Relaxed structures from a DFT study of Ta on Cu's site at the intrinsic stacking fault on (111) in Cu (Fm-3m)

They can include metastable forms and reference structures, such as a clean host or a free molecule. Learned potentials proposed many of the starting structures, and made any amorphous part.

A guest at one site (Cu131Ta), relaxed in r2SCAN:
132
Lattice="7.5852 -4.3793 0 0 8.7586 0 0 0 22.7193" pbc="T T T"
Cu 3.789 -0.728 2.046
Cu 1.264 3.645 2.046
Cu 6.325 3.651 2.046
Cu 5.057 -2.92 2.051
Cu 7.584 -2.919 2.05
Cu 6.321 -0.73 2.051
Cu 2.529 1.46 2.05
Cu 5.057 1.46 2.051
Cu 3.792 3.649 2.051
Cu 0 5.839 2.051
Cu 2.528 5.839 2.051
Cu 1.264 8.028 2.05
Cu 6.319 -3.648 4.109
Cu 5.048 -1.455 4.102
Cu 7.583 -1.459 4.109
Cu 1.264 0.73 4.1
Cu 3.794 0.731 4.109
Cu 6.321 0.73 4.114
Cu 2.531 2.92 4.109
Cu 5.066 2.925 4.102
Cu 1.264 5.099 4.102
Cu 3.793 5.109 4.114
Cu 0 7.297 4.109
Cu 2.528 7.297 4.109
Cu 3.785 -2.186 6.178
Cu 6.302 -2.179 6.152
Cu 2.529 -0.001 6.154
Cu 5.05 0.004 6.178
Cu 1.264 2.191 6.154
Cu 3.811 2.2 6.152
Cu 6.328 2.193 6.178
Cu 0 4.371 6.178
Cu 2.529 4.371 6.178
Cu 5.064 4.384 6.178
Cu 7.584 4.379 6.154
Cu 1.264 6.548 6.152
Cu 5.041 -2.905 8.235
Cu 7.558 -2.904 8.188
Cu 6.3 -0.723 8.235
Cu 2.556 1.475 8.188
Cu 5.073 1.474 8.235
Cu 3.813 3.656 8.235
Cu 0.005 5.818 8.235
Cu 2.524 5.818 8.235
Cu 1.264 7.997 8.188
Cu 3.773 -0.719 8.252
Cu 1.264 3.627 8.252
Cu 6.34 3.661 8.252
Cu 5.043 -1.452 10.319
Cu 7.541 -1.423 10.318
Ta 1.264 0.73 10.325
Cu 3.846 0.75 10.318
Cu 6.321 0.73 10.318
Cu 5.071 2.928 10.319
Cu 7.575 2.863 10.318
Cu 2.572 2.956 10.318
Cu 1.264 5.093 10.319
Cu 3.793 5.109 10.318
Cu 6.267 5.129 10.318
Cu 2.538 7.242 10.318
Cu 5.041 -2.908 12.407
Cu 3.774 -0.719 12.395
Cu 6.303 -0.722 12.407
Cu 5.072 1.471 12.407
Cu 1.264 3.628 12.395
Cu 3.81 3.657 12.407
Cu 6.34 3.66 12.395
Cu 0.002 5.82 12.407
Cu 2.526 5.82 12.407
Cu 7.555 -2.902 12.451
Cu 2.558 1.477 12.451
Cu 1.264 7.994 12.451
Cu 5.056 -1.459 14.468
Cu 7.583 -1.449 14.489
Cu 1.264 0.73 14.486
Cu 3.803 0.727 14.489
Cu 6.321 0.73 14.471
Cu 2.531 2.93 14.489
Cu 5.057 2.92 14.468
Cu 7.577 2.912 14.489
Cu 1.264 5.108 14.468
Cu 3.793 5.109 14.471
Cu 6.31 5.106 14.489
Cu 2.537 7.291 14.489
Cu 3.799 -2.192 16.538
Cu 6.323 -2.191 16.537
Cu 2.529 0 16.538
Cu 5.062 -0.004 16.538
Cu 1.264 2.191 16.538
Cu 3.791 2.189 16.537
Cu 6.314 2.187 16.538
Cu 0.001 4.386 16.538
Cu 2.527 4.386 16.538
Cu 5.051 4.375 16.538
Cu 7.584 4.379 16.538
Cu 1.264 6.571 16.537
Cu 1.264 -0.731 18.596
Cu 3.792 -0.73 18.593
Cu 6.324 -0.73 18.596
Cu -0.001 1.46 18.596
Cu 2.529 1.46 18.596
Cu 5.055 1.457 18.596
Cu 7.584 1.463 18.596
Cu 1.264 3.649 18.593
Cu 3.79 3.649 18.596
Cu 6.321 3.649 18.593
Cu 2.53 5.842 18.596
Cu 5.059 5.837 18.596
Cu 1.264 0.73 20.649
Cu 2.53 -1.458 20.655
Cu 5.057 -1.46 20.652
Cu 3.792 0.728 20.655
Cu 6.321 0.73 20.653
Cu 0.002 2.92 20.655
Cu 2.526 2.92 20.655
Cu 5.057 2.919 20.652
Cu 7.584 2.921 20.655
Cu 1.264 5.109 20.652
Cu 3.793 5.109 20.653
Cu 6.322 5.107 20.655
Cu 3.793 -2.19 22.712
Cu 6.321 -2.19 22.709
Cu 0.002 0.001 22.711
Cu 2.526 0.001 22.711
Cu 5.057 0 22.712
Cu 1.264 2.187 22.711
Cu 3.792 2.189 22.709
Cu 6.321 2.189 22.712
Cu 0 4.38 22.712
Cu 2.529 4.38 22.712
Cu 5.056 4.379 22.712
Cu 1.264 6.569 22.709

A guest at one site (Cu131Ta), relaxed in r2SCAN:
132
Lattice="7.5852 -4.3793 0 0 8.7586 0 0 0 22.7193" pbc="T T T"
Cu 5.057 -2.92 2.048
Cu 7.584 -2.918 2.047
Cu 3.792 -0.732 2.047
Cu 6.313 -0.725 2.039
Cu 2.528 1.46 2.039
Cu 5.058 1.461 2.047
Cu 1.262 3.65 2.047
Cu 3.794 3.65 2.047
Cu 6.329 3.654 2.039
Cu 0 5.839 2.048
Cu 2.528 5.829 2.039
Cu 1.265 8.027 2.047
Cu 6.326 -3.645 4.113
Cu 5.051 -1.458 4.113
Cu 7.568 -1.45 4.09
Cu 1.264 0.73 4.096
Cu 3.793 0.73 4.096
Cu 6.316 0.734 4.113
Cu 2.528 2.92 4.096
Cu 5.074 2.93 4.09
Cu 1.263 5.103 4.113
Cu 3.794 5.103 4.113
Cu 0.006 7.301 4.113
Cu 2.528 7.279 4.09
Cu 2.528 -0.033 6.133
Cu 1.236 2.206 6.133
Cu 3.821 2.206 6.133
Cu 6.307 -2.18 6.173
Cu 0.011 0.006 6.181
Cu 5.046 0.006 6.181
Cu 7.57 0.007 6.173
Cu 6.334 2.2 6.173
Cu 2.528 4.367 6.181
Cu 5.072 4.386 6.173
Cu 1.266 6.552 6.173
Cu 3.791 6.552 6.173
Cu 5.057 -2.92 8.249
Cu 0 5.839 8.249
Cu 7.531 -2.919 8.251
Cu 3.819 -0.777 8.251
Cu 6.32 -0.73 8.251
Ta 2.528 1.46 8.26
Cu 5.111 1.461 8.251
Cu 6.322 3.65 8.251
Cu 1.236 3.696 8.251
Cu 3.82 3.696 8.251
Cu 2.528 5.838 8.251
Cu 1.238 7.982 8.251
Cu 5.071 -1.468 10.331
Cu 2.528 -1.446 10.33
Cu 6.335 0.722 10.331
Cu 0.012 2.913 10.33
Cu 5.045 2.913 10.33
Cu 7.571 2.912 10.331
Cu 1.264 5.125 10.331
Cu 3.792 5.125 10.331
Cu 6.307 5.101 10.331
Cu 1.231 0.711 10.374
Cu 3.826 0.711 10.374
Cu 2.528 2.958 10.374
Cu 5.057 -2.92 12.403
Cu 7.575 -2.914 12.421
Cu 3.793 -0.741 12.421
Cu 6.317 -0.728 12.4
Cu 2.528 1.46 12.41
Cu 5.067 1.465 12.421
Cu 1.255 3.656 12.421
Cu 3.802 3.656 12.421
Cu 6.325 3.652 12.4
Cu 0 5.839 12.403
Cu 2.528 5.834 12.4
Cu 1.264 8.017 12.421
Cu 5.06 -1.463 14.475
Cu 7.582 -1.458 14.474
Cu 1.265 0.73 14.47
Cu 3.792 0.73 14.47
Cu 6.325 0.728 14.475
Cu 2.528 2.919 14.47
Cu 5.06 2.922 14.474
Cu 7.582 2.917 14.475
Cu 1.263 5.114 14.475
Cu 3.793 5.114 14.475
Cu 6.317 5.108 14.475
Cu 2.528 7.295 14.474
Cu 3.793 -2.188 16.534
Cu 6.322 -2.191 16.534
Cu 0 0 16.527
Cu 2.528 0 16.528
Cu 5.057 0 16.527
Cu 1.264 2.19 16.528
Cu 3.793 2.19 16.528
Cu 6.32 2.188 16.534
Cu 0.002 4.379 16.534
Cu 2.528 4.379 16.527
Cu 5.055 4.379 16.534
Cu 1.263 6.571 16.534
Cu 5.057 -2.92 18.59
Cu 1.264 -0.728 18.59
Cu 3.793 -0.728 18.59
Cu 6.32 -0.73 18.589
Cu 0.001 1.458 18.59
Cu 2.528 1.46 18.583
Cu 5.056 1.458 18.59
Cu 1.266 3.649 18.59
Cu 3.791 3.649 18.59
Cu 6.322 3.65 18.589
Cu 0 5.839 18.59
Cu 2.528 5.838 18.589
Cu 6.321 -3.65 20.648
Cu 2.528 -1.459 20.645
Cu 5.057 -1.46 20.648
Cu 1.267 0.732 20.646
Cu 3.789 0.732 20.646
Cu 6.321 0.73 20.648
Cu 0 2.919 20.645
Cu 2.528 2.916 20.646
Cu 5.056 2.919 20.645
Cu 1.264 5.11 20.648
Cu 3.792 5.11 20.648
Cu 0 7.299 20.648
Cu 3.792 -2.189 22.707
Cu 6.322 -2.19 22.707
Cu 0.004 0.002 22.702
Cu 2.528 -0.001 22.707
Cu 5.053 0.002 22.702
Cu 1.263 2.19 22.707
Cu 3.794 2.19 22.707
Cu 6.32 2.189 22.707
Cu 0.001 4.379 22.707
Cu 2.528 4.375 22.702
Cu 5.056 4.379 22.707
Cu 1.264 6.57 22.707

A guest at one site (Cu131Ta), relaxed in r2SCAN:
132
Lattice="7.5852 -4.3793 0 0 8.7586 0 0 0 22.7193" pbc="T T T"
Cu 5.038 -2.909 2.025
Cu 1.265 -0.73 2.031
Cu 3.788 -0.726 2.048
Cu 6.32 -0.736 2.048
Cu 0 1.46 2.031
Cu 2.547 1.47 2.025
Cu 5.063 1.462 2.048
Cu 1.265 3.643 2.048
Cu 6.32 3.649 2.031
Cu 3.798 3.654 2.048
Cu 0 5.818 2.025
Cu 2.522 5.841 2.048
Cu 6.291 -3.632 4.066
Cu 2.517 -1.453 4.117
Cu 5.041 -1.453 4.109
Cu 1.294 0.747 4.066
Cu 3.807 0.74 4.109
Cu 6.323 0.713 4.109
Cu 0 2.906 4.117
Cu 2.544 2.927 4.109
Cu 5.068 2.926 4.117
Cu 1.262 5.092 4.109
Cu 3.779 5.119 4.109
Cu 0 7.264 4.066
Cu 3.792 -2.189 6.188
Cu 6.294 -2.144 6.188
Ta 0 0 6.187
Cu 2.582 0.001 6.188
Cu 5.057 0 6.188
Cu 6.295 2.143 6.188
Cu 1.292 2.236 6.188
Cu 3.793 2.19 6.188
Cu 0 4.378 6.188
Cu 2.528 4.379 6.188
Cu 5.003 4.38 6.188
Cu 1.29 6.522 6.188
Cu 5.068 -2.926 8.258
Cu 1.294 -0.747 8.307
Cu 3.806 -0.74 8.265
Cu 6.323 -0.713 8.265
Cu 0 1.494 8.307
Cu 2.518 1.454 8.258
Cu 5.041 1.453 8.265
Cu 3.779 3.639 8.265
Cu 6.291 3.632 8.307
Cu 1.262 3.666 8.265
Cu 2.544 5.832 8.265
Cu 0 5.852 8.258
Cu 6.321 -3.649 10.345
Cu 5.063 -1.461 10.33
Cu 1.264 0.73 10.345
Cu 3.788 0.725 10.33
Cu 6.319 0.736 10.33
Cu 2.522 2.918 10.33
Cu 1.266 5.115 10.33
Cu 3.797 5.105 10.33
Cu 0 7.299 10.345
Cu 2.546 -1.47 10.352
Cu 0 2.94 10.352
Cu 5.039 2.909 10.352
Cu 5.053 -2.918 12.405
Cu 1.265 -0.731 12.406
Cu 3.797 -0.728 12.408
Cu 6.317 -0.727 12.408
Cu 0 1.461 12.406
Cu 2.532 1.462 12.405
Cu 5.056 1.455 12.408
Cu 6.32 3.649 12.406
Cu 1.268 3.652 12.408
Cu 3.788 3.651 12.408
Cu 0 5.835 12.405
Cu 2.529 5.834 12.408
Cu 6.32 -3.649 14.466
Cu 2.529 -1.46 14.465
Cu 5.059 -1.46 14.471
Cu 1.265 0.73 14.466
Cu 3.791 0.728 14.471
Cu 6.32 0.732 14.471
Cu 0 2.92 14.465
Cu 2.527 2.919 14.471
Cu 5.057 2.919 14.465
Cu 1.265 5.111 14.471
Cu 3.794 5.108 14.471
Cu 0 7.298 14.466
Cu 3.792 -2.19 16.525
Cu 6.323 -2.19 16.526
Cu 0 0 16.519
Cu 2.527 -0.002 16.526
Cu 5.057 0 16.526
Cu 1.262 2.19 16.526
Cu 3.793 2.19 16.525
Cu 6.32 2.191 16.526
Cu 0 4.379 16.525
Cu 2.528 4.379 16.526
Cu 5.058 4.378 16.526
Cu 1.265 6.571 16.526
Cu 5.057 -2.92 18.581
Cu 1.261 -0.728 18.582
Cu 3.793 -0.73 18.584
Cu 6.321 -0.729 18.584
Cu 0 1.456 18.582
Cu 2.528 1.459 18.581
Cu 5.056 1.46 18.584
Cu 1.264 3.65 18.584
Cu 3.792 3.649 18.584
Cu 6.324 3.651 18.582
Cu 0 5.84 18.581
Cu 2.529 5.839 18.584
Cu 6.32 -3.649 20.642
Cu 2.525 -1.458 20.637
Cu 5.057 -1.46 20.642
Cu 1.265 0.73 20.642
Cu 3.792 0.73 20.642
Cu 6.321 0.731 20.642
Cu 0 2.915 20.637
Cu 2.528 2.919 20.642
Cu 5.06 2.922 20.637
Cu 1.264 5.11 20.642
Cu 3.793 5.109 20.642
Cu 0 7.298 20.642
Cu 3.784 -2.185 22.693
Cu 6.319 -2.189 22.702
Cu 0 0 22.694
Cu 2.53 0.001 22.702
Cu 5.057 0 22.703
Cu 1.266 2.19 22.702
Cu 3.801 2.195 22.693
Cu 6.321 2.188 22.702
Cu 0 4.369 22.693
Cu 2.528 4.379 22.703
Cu 5.055 4.381 22.702
Cu 1.264 6.567 22.702

A guest at one site (Cu131Ta), relaxed in r2SCAN:
132
Lattice="7.5852 -4.3793 0 0 8.7586 0 0 0 22.7193" pbc="T T T"
Cu 5.057 -2.92 2.059
Cu 7.532 -2.919 2.059
Cu 3.819 -0.776 2.059
Cu 6.321 -0.73 2.059
Ta 2.528 1.46 2.059
Cu 5.11 1.46 2.059
Cu 6.321 3.649 2.059
Cu 1.237 3.696 2.059
Cu 3.82 3.696 2.059
Cu 0 5.839 2.059
Cu 2.528 5.839 2.059
Cu 1.237 7.982 2.059
Cu 5.072 -1.467 4.138
Cu 2.528 -1.447 4.13
Cu 6.335 0.72 4.138
Cu 0.011 2.913 4.13
Cu 5.046 2.913 4.13
Cu 7.569 2.912 4.138
Cu 1.266 5.126 4.138
Cu 3.791 5.126 4.138
Cu 6.307 5.099 4.138
Cu 1.234 0.713 4.18
Cu 3.822 0.713 4.18
Cu 2.528 2.954 4.18
Cu 3.794 -2.183 6.198
Cu 6.326 -2.194 6.198
Cu 2.528 -0.001 6.215
Cu 5.075 -0.011 6.221
Cu 1.264 2.19 6.215
Cu 3.793 2.19 6.215
Cu 6.316 2.185 6.198
Cu 0.006 4.377 6.198
Cu 2.528 4.4 6.221
Cu 5.051 4.377 6.198
Cu 7.567 4.369 6.221
Cu 1.263 6.575 6.198
Cu 5.057 -2.92 8.262
Cu 7.584 -2.921 8.263
Cu 3.794 -0.73 8.263
Cu 6.33 -0.735 8.271
Cu 2.528 1.46 8.27
Cu 5.058 1.458 8.263
Cu 6.312 3.644 8.271
Cu 1.265 3.651 8.263
Cu 3.792 3.651 8.263
Cu 0 5.839 8.262
Cu 2.528 5.849 8.271
Cu 1.262 8.028 8.263
Cu 6.322 -3.649 10.325
Cu 2.528 -1.455 10.331
Cu 5.056 -1.459 10.325
Cu 1.263 0.729 10.325
Cu 3.794 0.729 10.325
Cu 6.32 0.73 10.325
Cu 0.004 2.917 10.331
Cu 2.528 2.921 10.325
Cu 5.053 2.917 10.331
Cu 1.264 5.108 10.325
Cu 3.793 5.108 10.325
Cu 0.001 7.299 10.325
Cu 5.057 -2.92 12.393
Cu 1.262 -0.729 12.397
Cu 3.794 -0.729 12.397
Cu 6.322 -0.73 12.393
Cu 0 1.458 12.397
Cu 2.528 1.46 12.389
Cu 5.056 1.458 12.397
Cu 6.32 3.649 12.393
Cu 1.266 3.65 12.397
Cu 3.791 3.65 12.397
Cu 0 5.839 12.393
Cu 2.528 5.84 12.393
Cu 2.528 -1.459 14.454
Cu 5.058 -1.46 14.457
Cu 1.267 0.732 14.456
Cu 3.79 0.732 14.456
Cu 6.322 0.729 14.457
Cu 0.001 2.919 14.454
Cu 2.528 2.916 14.456
Cu 5.056 2.919 14.454
Cu 7.584 2.919 14.457
Cu 1.264 5.11 14.457
Cu 3.793 5.11 14.457
Cu 6.32 5.109 14.457
Cu 3.793 -2.189 16.515
Cu 6.322 -2.19 16.515
Cu 0.003 0.002 16.51
Cu 2.528 -0.001 16.515
Cu 5.053 0.002 16.51
Cu 1.263 2.19 16.515
Cu 3.794 2.19 16.515
Cu 6.32 2.189 16.515
Cu 0.001 4.379 16.515
Cu 2.528 4.376 16.51
Cu 5.056 4.379 16.515
Cu 1.264 6.57 16.515
Cu 5.057 -2.92 18.575
Cu 7.584 -2.918 18.574
Cu 3.792 -0.732 18.574
Cu 6.313 -0.725 18.565
Cu 2.528 1.46 18.566
Cu 5.058 1.461 18.574
Cu 1.262 3.65 18.574
Cu 3.794 3.65 18.574
Cu 6.329 3.654 18.565
Cu 0 5.839 18.575
Cu 2.528 5.829 18.565
Cu 1.265 8.027 18.574
Cu 6.326 -3.645 20.639
Cu 5.051 -1.458 20.639
Cu 7.567 -1.449 20.616
Cu 1.264 0.73 20.622
Cu 3.793 0.73 20.622
Cu 6.316 0.734 20.639
Cu 2.528 2.92 20.622
Cu 5.075 2.93 20.616
Cu 1.263 5.103 20.639
Cu 3.794 5.103 20.639
Cu 0.006 7.301 20.639
Cu 2.528 7.278 20.616
Cu 6.307 -2.18 22.7
Cu 0.011 0.007 22.708
Cu 2.528 -0.035 22.657
Cu 5.045 0.007 22.708
Cu 7.569 0.007 22.7
Cu 1.234 2.207 22.657
Cu 3.823 2.207 22.657
Cu 6.335 2.2 22.7
Cu 2.528 4.366 22.708
Cu 5.073 4.386 22.7
Cu 1.266 6.552 22.7
Cu 3.791 6.552 22.7

A guest at one site (Cu131Ta), relaxed in r2SCAN:
132
Lattice="7.5852 -4.3793 0 0 8.7586 0 0 0 22.7193" pbc="T T T"
Cu 5.068 -2.926 2.066
Cu 1.294 -0.747 2.116
Cu 3.807 -0.74 2.074
Cu 6.323 -0.713 2.074
Cu 0 1.494 2.116
Cu 2.517 1.453 2.066
Cu 5.041 1.453 2.074
Cu 3.779 3.639 2.074
Cu 6.291 3.632 2.116
Cu 1.262 3.667 2.074
Cu 2.544 5.832 2.074
Cu 0 5.852 2.066
Cu 5.063 -1.462 4.134
Cu 3.788 0.726 4.134
Cu 6.32 0.736 4.134
Cu 2.522 2.917 4.134
Cu 1.265 5.116 4.134
Cu 3.798 5.105 4.134
Cu 6.32 -3.649 4.152
Cu 2.547 -1.47 4.157
Cu 1.265 0.73 4.152
Cu 0 2.941 4.157
Cu 5.039 2.909 4.157
Cu 0 7.298 4.152
Cu 3.801 -2.195 6.208
Cu 6.321 -2.188 6.199
Cu 0 0 6.207
Cu 2.53 -0.001 6.199
Cu 5.057 0 6.198
Cu 1.264 2.191 6.199
Cu 3.784 2.185 6.208
Cu 6.319 2.189 6.199
Cu 0 4.389 6.208
Cu 2.528 4.379 6.198
Cu 5.055 4.378 6.199
Cu 1.266 6.568 6.199
Cu 5.06 -2.921 8.263
Cu 1.265 -0.73 8.258
Cu 3.792 -0.729 8.258
Cu 6.321 -0.731 8.258
Cu 0 1.461 8.258
Cu 2.525 1.458 8.263
Cu 5.058 1.46 8.258
Cu 1.264 3.648 8.258
Cu 3.793 3.65 8.258
Cu 6.32 3.649 8.258
Cu 0 5.843 8.263
Cu 2.528 5.84 8.258
Cu 6.323 -3.651 10.321
Cu 2.528 -1.46 10.323
Cu 5.056 -1.459 10.32
Cu 1.262 0.729 10.321
Cu 3.793 0.73 10.32
Cu 6.321 0.729 10.32
Cu 0 2.919 10.323
Cu 2.529 2.92 10.32
Cu 5.057 2.92 10.323
Cu 1.265 5.109 10.32
Cu 3.792 5.109 10.32
Cu 0 7.301 10.321
Cu 5.057 -2.92 12.387
Cu 1.262 -0.729 12.388
Cu 3.793 -0.73 12.39
Cu 6.321 -0.729 12.39
Cu 0 1.457 12.388
Cu 2.528 1.46 12.387
Cu 5.056 1.459 12.39
Cu 3.792 3.649 12.39
Cu 1.265 3.65 12.39
Cu 6.323 3.651 12.388
Cu 0 5.84 12.387
Cu 2.529 5.838 12.39
Cu 2.525 -1.458 14.447
Cu 0 2.916 14.447
Cu 5.06 2.921 14.447
Cu 6.32 -3.649 14.452
Cu 5.058 -1.46 14.451
Cu 1.265 0.73 14.452
Cu 3.792 0.729 14.451
Cu 6.321 0.731 14.451
Cu 2.528 2.919 14.451
Cu 1.264 5.11 14.451
Cu 3.793 5.109 14.451
Cu 0 7.298 14.452
Cu 3.784 -2.185 16.501
Cu 6.319 -2.189 16.51
Cu 0 0 16.502
Cu 2.53 0.001 16.51
Cu 5.057 0 16.511
Cu 1.266 2.19 16.51
Cu 3.801 2.195 16.501
Cu 6.321 2.188 16.51
Cu 0 4.37 16.501
Cu 2.528 4.379 16.511
Cu 5.055 4.381 16.51
Cu 1.264 6.567 16.51
Cu 5.039 -2.909 18.552
Cu 1.265 -0.73 18.558
Cu 3.788 -0.726 18.575
Cu 6.32 -0.736 18.575
Cu 0 1.46 18.558
Cu 2.547 1.47 18.552
Cu 5.063 1.462 18.575
Cu 1.265 3.643 18.575
Cu 6.32 3.649 18.558
Cu 3.798 3.654 18.575
Cu 0 5.818 18.552
Cu 2.522 5.841 18.575
Cu 6.291 -3.632 20.593
Cu 2.517 -1.453 20.644
Cu 5.041 -1.453 20.636
Cu 1.294 0.747 20.593
Cu 3.807 0.74 20.636
Cu 6.323 0.713 20.636
Cu 0 2.906 20.644
Cu 2.544 2.927 20.636
Cu 5.068 2.926 20.644
Cu 1.262 5.092 20.636
Cu 3.779 5.119 20.636
Cu 0 7.264 20.593
Cu 3.793 -2.19 22.714
Cu 6.294 -2.143 22.714
Ta 0 0 22.714
Cu 2.582 0 22.714
Cu 5.057 0 22.714
Cu 6.294 2.143 22.714
Cu 1.291 2.236 22.714
Cu 3.793 2.19 22.714
Cu 0 4.379 22.714
Cu 2.528 4.379 22.714
Cu 5.003 4.379 22.714
Cu 1.291 6.523 22.714
